Relaxed structures: P6/mmm La10Si8O3(10-10) on P63/mmc Cr2AlC(0001)

1 cell of La10Si8O3(10-10) on 8 of Cr2AlC(0001), with [0001] along [1-100]; the film is strained by +4.9% and +3.2% in the plane and −3.0% along its normal. The learned potential PET-MAD placed the film on the substrate, for up to three pairs of terminations. DFT then relaxed up to 6 Å on each side of the interface, with the rest of the substrate held and the rest of the film rigid, and the same atoms of each slab alone.

The interface (16 Al, 16 C, 32 Cr, 20 La, 6 O and 16 Si atoms), relaxed in r2SCAN+rVV10:
106
Lattice="0 4.8917 0 -11.2969 0 0 0 0 43.2" pbc="T T F"
Al -8.477 1.637 7.108
Al -5.653 1.637 7.108
Al -2.829 1.637 7.108
Al -0.005 1.637 7.108
Al -9.89 4.082 7.108
Al -7.065 4.082 7.108
Al -4.241 4.082 7.108
Al -1.417 4.082 7.108
Cr -9.885 0.818 9.284
Cr -7.061 0.818 9.284
Cr -4.237 0.818 9.284
Cr -1.412 0.818 9.284
Cr -8.473 3.264 9.284
Cr -5.649 3.264 9.284
Cr -2.824 3.264 9.284
Cr 0 3.264 9.284
C -8.473 0.004 10.341
C -5.649 0.004 10.341
C -2.824 0.004 10.341
C 0 0.004 10.341
C -9.885 2.45 10.341
C -7.061 2.45 10.341
C -4.236 2.45 10.341
C -1.412 2.45 10.341
Cr -8.472 1.633 11.423
Cr -5.647 1.633 11.423
Cr -2.823 1.633 11.423
Cr 0.001 1.633 11.423
Cr -9.884 4.079 11.423
Cr -7.06 4.079 11.423
Cr -4.235 4.079 11.423
Cr -1.411 4.079 11.423
Al -9.898 0.815 13.497
Al -7.059 0.801 13.488
Al -4.221 0.815 13.497
Al -1.411 0.813 13.511
Al -8.475 3.266 13.503
Al -5.644 3.266 13.503
Al -2.813 3.264 13.506
Al -0.009 3.264 13.506
Cr -8.467 1.611 15.547
Cr -5.651 1.611 15.547
Cr -2.809 1.646 15.601
Cr -0.012 1.646 15.6
Cr -9.897 4.083 15.587
Cr -7.059 4.067 15.595
Cr -4.221 4.083 15.587
Cr -1.411 4.102 15.623
C -9.857 2.434 16.623
C -7.059 2.415 16.628
C -4.261 2.433 16.624
C -2.801 0.056 16.698
C -0.021 0.056 16.698
C -1.411 2.432 16.705
C -8.475 4.861 16.651
C -5.642 4.86 16.651
Cr -9.836 0.834 17.68
Cr -7.059 0.81 17.693
Cr -4.282 0.834 17.681
Cr -8.472 3.188 17.7
Cr -5.646 3.188 17.701
Cr -11.277 3.294 17.691
Cr -2.841 3.293 17.691
Cr -1.411 0.863 17.812
Si -8.438 1.45 19.564
Si -5.68 1.448 19.566
La -3.312 3.545 19.902
La -10.801 3.553 19.901
Si -1.407 1.082 20.658
La -7.064 3.874 20.996
La -9.842 1.233 22.276
La -4.269 1.217 22.276
O -10.037 3.676 22.309
O -4.056 3.66 22.314
La -1.408 3.67 23.044
Si -7.055 1.182 23.729
Si -2.604 1.207 24.846
Si -0.208 1.223 24.848
La -4.939 3.636 24.9
La -9.167 3.684 24.901
La -7.047 1.215 26.849
Si -10.216 1.239 26.851
Si -3.888 1.181 26.852
O -7.054 3.659 26.855
La -1.404 3.659 26.853
La -4.945 3.639 28.802
La -9.164 3.677 28.802
Si -2.603 1.2 28.854
Si -0.209 1.222 28.855
Si -7.05 1.211 29.967
La -1.403 3.66 30.716
La -9.873 1.215 31.445
O -9.882 3.659 31.447
O -4.232 3.66 31.448
La -4.223 1.216 31.451
La -7.051 3.662 32.148
Si -1.401 1.2 32.927
Si -8.244 1.217 34.05
Si -5.865 1.214 34.048
La -10.623 3.656 34.174
La -3.479 3.658 34.175
O -1.4 3.619 35.525
La -7.053 3.681 35.872
Si -9.447 1.206 36.033
Si -4.646 1.204 36.026
La -1.401 1.245 36.018

The strained slab of P6/mmm La10Si8O3(10-10) alone (20 La, 6 O and 16 Si atoms), relaxed in r2SCAN+rVV10:
42
Lattice="0 4.8917 0 -11.2969 0 0 0 0 30.24" pbc="T T F"
Si -8.231 1.226 6.987
Si -5.863 1.222 6.99
La -10.57 3.675 6.959
La -3.525 3.665 6.962
Si -1.399 1.225 7.715
La -7.049 3.67 8.623
O -10.171 3.676 9.315
O -3.921 3.664 9.32
La -9.905 1.231 9.444
La -4.19 1.218 9.447
La -1.397 3.671 10.198
Si -7.048 1.224 10.992
Si -2.594 1.218 12.088
Si -0.197 1.234 12.09
La -4.928 3.646 12.142
La -9.157 3.694 12.143
Si -10.205 1.25 14.093
La -7.037 1.225 14.091
Si -3.877 1.191 14.094
O -7.043 3.67 14.096
La -1.394 3.669 14.095
La -4.934 3.649 16.044
La -9.153 3.687 16.044
Si -2.592 1.211 16.096
Si -0.199 1.233 16.097
Si -7.039 1.222 17.208
La -1.393 3.67 17.957
La -9.863 1.225 18.687
La -4.212 1.226 18.693
O -9.871 3.67 18.688
O -4.221 3.671 18.69
La -7.04 3.672 19.39
Si -1.39 1.21 20.169
Si -8.233 1.228 21.291
Si -5.854 1.224 21.29
La -10.612 3.666 21.416
La -3.468 3.668 21.416
O -1.39 3.63 22.766
La -7.042 3.692 23.113
Si -9.436 1.217 23.275
Si -4.636 1.215 23.268
La -1.39 1.256 23.259

The interface (16 Al, 16 C, 32 Cr, 20 La, 6 O and 16 Si atoms), relaxed in r2SCAN+rVV10:
106
Lattice="0 4.8917 0 -11.2969 0 0 0 0 43.2" pbc="T T F"
Al -8.477 1.637 7.109
Al -5.653 1.637 7.109
Al -2.829 1.637 7.109
Al -0.005 1.637 7.109
Al -9.89 4.082 7.109
Al -7.065 4.082 7.109
Al -4.241 4.082 7.109
Al -1.417 4.082 7.109
Cr -9.885 0.818 9.285
Cr -7.061 0.818 9.285
Cr -4.237 0.818 9.285
Cr -1.412 0.818 9.285
Cr -8.473 3.264 9.285
Cr -5.649 3.264 9.285
Cr -2.824 3.264 9.285
Cr 0 3.264 9.285
C -8.473 0.004 10.343
C -5.649 0.004 10.343
C -2.824 0.004 10.343
C 0 0.004 10.343
C -9.885 2.45 10.343
C -7.061 2.45 10.343
C -4.236 2.45 10.343
C -1.412 2.45 10.343
Cr -8.472 1.633 11.424
Cr -5.647 1.633 11.424
Cr -2.823 1.633 11.424
Cr 0.001 1.633 11.424
Cr -9.884 4.079 11.424
Cr -7.06 4.079 11.424
Cr -4.235 4.079 11.424
Cr -1.411 4.079 11.424
Al -9.884 0.793 13.547
Al -7.108 0.812 13.5
Al -4.236 0.832 13.459
Al -1.363 0.812 13.5
Al -11.263 3.24 13.53
Al -8.505 3.24 13.53
Al -5.683 3.269 13.473
Al -2.788 3.269 13.473
Cr -5.693 1.624 15.504
Cr -2.779 1.624 15.504
Cr -4.236 4.075 15.471
Cr -7.118 4.08 15.568
Cr -1.353 4.08 15.568
Cr -11.255 1.631 15.693
Cr -8.514 1.631 15.693
Cr -9.884 4.096 15.722
C -4.236 2.438 16.488
C -5.676 4.875 16.543
C -2.796 4.875 16.543
C -7.035 2.421 16.656
C -1.437 2.421 16.656
C -11.29 0.025 16.805
C -8.478 0.026 16.805
C -9.884 2.473 16.838
Cr -4.236 0.824 17.496
Cr -5.599 3.264 17.586
Cr -2.872 3.265 17.586
Cr -6.962 0.757 17.75
Cr -1.51 0.757 17.75
Cr -8.339 3.268 17.766
Cr -0.132 3.268 17.766
Cr -9.884 0.876 17.912
Si -6.699 3.942 19.595
Si -1.773 3.943 19.594
La -4.237 1.292 19.948
La -9.883 3.638 20.089
O -9.884 1.133 20.189
La -7.79 1.287 21.523
La -0.682 1.288 21.514
Si -5.48 3.752 21.691
Si -2.993 3.752 21.689
Si -9.884 3.763 23.063
La -4.231 1.307 23.583
O -7.066 1.304 24.312
O -1.42 1.303 24.311
La -7.057 3.751 24.316
La -1.411 3.751 24.31
La -9.888 1.305 25.045
Si -4.237 3.749 25.794
Si -11.087 3.743 26.904
Si -8.691 3.759 26.907
La -6.353 1.328 26.96
La -2.125 1.28 26.959
La -9.887 1.302 28.912
O -4.24 1.303 28.913
Si -1.074 3.716 28.91
Si -7.402 3.775 28.91
La -4.233 3.75 28.908
La -6.35 1.321 30.861
La -2.131 1.282 30.86
Si -11.086 3.736 30.913
Si -8.692 3.758 30.914
Si -4.247 3.742 31.998
La -9.891 1.305 32.756
La -1.483 3.748 33.47
La -7.008 3.756 33.476
O -7.232 1.31 33.669
O -1.255 1.3 33.658
La -4.25 1.301 34.422
Si -9.894 3.735 35.167
La -7.749 1.308 35.935
La -0.74 1.301 35.931
Si -5.43 3.744 36.03
Si -3.056 3.736 36.035

The strained slab of P6/mmm La10Si8O3(10-10) alone (20 La, 6 O and 16 Si atoms), relaxed in r2SCAN+rVV10:
42
Lattice="0 4.8917 0 -11.2969 0 0 0 0 30.24" pbc="T T F"
La -9.889 3.641 6.952
Si -6.737 3.639 7.03
Si -1.745 3.639 7.027
La -4.244 1.195 7.136
O -9.89 1.194 7.515
La -7.824 1.194 8.829
La -0.659 1.193 8.823
Si -5.429 3.64 8.956
Si -3.054 3.639 8.953
Si -9.889 3.64 10.136
La -4.237 1.194 10.881
O -7.071 1.194 11.545
O -1.424 1.193 11.544
La -7.062 3.641 11.548
La -1.416 3.64 11.543
La -9.893 1.195 12.277
Si -4.242 3.639 13.027
Si -11.092 3.633 14.137
Si -8.696 3.649 14.139
La -6.358 1.218 14.192
La -2.13 1.17 14.192
La -9.892 1.192 16.144
O -4.245 1.193 16.146
La -4.238 3.64 16.141
Si -1.079 3.606 16.143
Si -7.406 3.665 16.142
La -6.354 1.211 18.094
La -2.135 1.172 18.093
Si -11.09 3.626 18.145
Si -8.697 3.648 18.147
Si -4.252 3.632 19.231
La -9.896 1.195 19.989
La -7.012 3.646 20.708
La -1.487 3.638 20.702
O -7.237 1.199 20.901
O -1.259 1.19 20.891
La -4.254 1.191 21.655
Si -9.899 3.625 22.4
La -7.754 1.198 23.168
La -0.745 1.19 23.164
Si -5.435 3.634 23.262
Si -3.061 3.626 23.267

The interface (16 Al, 16 C, 32 Cr, 20 La, 6 O and 16 Si atoms), relaxed in r2SCAN+rVV10:
106
Lattice="0 4.8917 0 -11.2969 0 0 0 0 43.2" pbc="T T F"
Cr -11.295 1.631 6.943
Cr -8.47 1.631 6.943
Cr -5.646 1.631 6.943
Cr -2.822 1.631 6.943
Cr -9.883 4.077 6.943
Cr -7.058 4.077 6.943
Cr -4.234 4.077 6.943
Cr -1.41 4.077 6.943
C -11.295 0.001 7.954
C -8.471 0.001 7.954
C -5.647 0.001 7.954
C -2.823 0.001 7.954
C -9.883 2.447 7.954
C -7.059 2.447 7.954
C -4.235 2.447 7.954
C -1.411 2.447 7.954
Cr -9.881 0.817 9.049
Cr -7.057 0.817 9.049
Cr -4.232 0.817 9.049
Cr -1.408 0.817 9.049
Cr -11.293 3.262 9.049
Cr -8.469 3.262 9.049
Cr -5.645 3.262 9.049
Cr -2.82 3.262 9.049
Al -8.473 1.631 11.148
Al -5.649 1.631 11.148
Al -2.824 1.631 11.148
Al 0 1.631 11.148
Al -9.885 4.076 11.148
Al -7.061 4.076 11.148
Al -4.236 4.076 11.148
Al -1.412 4.076 11.148
Cr -9.906 0.807 13.204
Cr -7.038 0.807 13.203
Cr -4.218 0.816 13.248
Cr -1.428 0.816 13.249
Cr -8.472 3.264 13.191
Cr -5.629 3.261 13.23
Cr -0.018 3.261 13.23
Cr -2.823 3.262 13.258
C -8.472 4.891 14.247
C -2.823 0.005 14.343
C -9.895 2.446 14.258
C -7.048 2.446 14.258
C -4.223 2.452 14.325
C -1.424 2.452 14.325
C -5.644 4.887 14.3
C -0.003 4.887 14.3
Cr -8.472 1.635 15.268
Cr -9.861 4.069 15.339
Cr -7.083 4.069 15.338
Cr -5.64 1.631 15.352
Cr -2.823 1.638 15.423
Cr -0.007 1.631 15.352
Cr -4.248 4.086 15.397
Cr -1.398 4.086 15.397
Al -9.802 0.822 17.296
Al -7.14 0.822 17.296
Al -11.193 3.27 17.407
Al -5.75 3.27 17.406
Al -4.309 0.825 17.49
Al -1.337 0.825 17.491
Al -8.471 3.172 17.506
Al -2.824 3.313 17.543
Si -4.614 4.099 19.523
Si -1.035 4.096 19.524
La -10.32 1.766 20.186
La -6.626 1.771 20.185
La -2.824 1.685 20.517
Si -8.472 4.159 21.284
La -5.525 4.173 22.559
La -0.122 4.157 22.559
O -11.037 1.698 22.767
O -5.906 1.713 22.767
La -8.471 1.716 23.417
Si -2.824 4.17 24.095
La -4.936 1.738 25.214
La -0.708 1.69 25.214
Si -9.671 4.153 25.159
Si -7.274 4.169 25.161
La -8.47 1.713 27.166
O -2.823 1.714 27.168
Si -10.954 4.127 27.165
Si -5.985 4.186 27.165
La -2.816 4.161 27.163
La -4.933 1.731 29.116
La -0.714 1.693 29.115
Si -9.669 4.147 29.168
Si -7.276 4.169 29.169
Si -2.819 4.157 30.28
La -8.47 1.714 31.029
O -5.651 1.714 31.76
O -0.001 1.715 31.761
La -11.289 4.162 31.765
La -5.643 4.161 31.759
La -2.82 1.716 32.462
Si -8.467 4.146 33.24
Si -4.013 4.163 34.363
Si -1.634 4.16 34.362
La -10.545 1.713 34.488
La -6.392 1.71 34.487
O -8.466 1.674 35.838
La -2.822 1.736 36.185
La -8.467 4.192 36.331
Si -5.216 4.153 36.346
Si -0.416 4.15 36.34
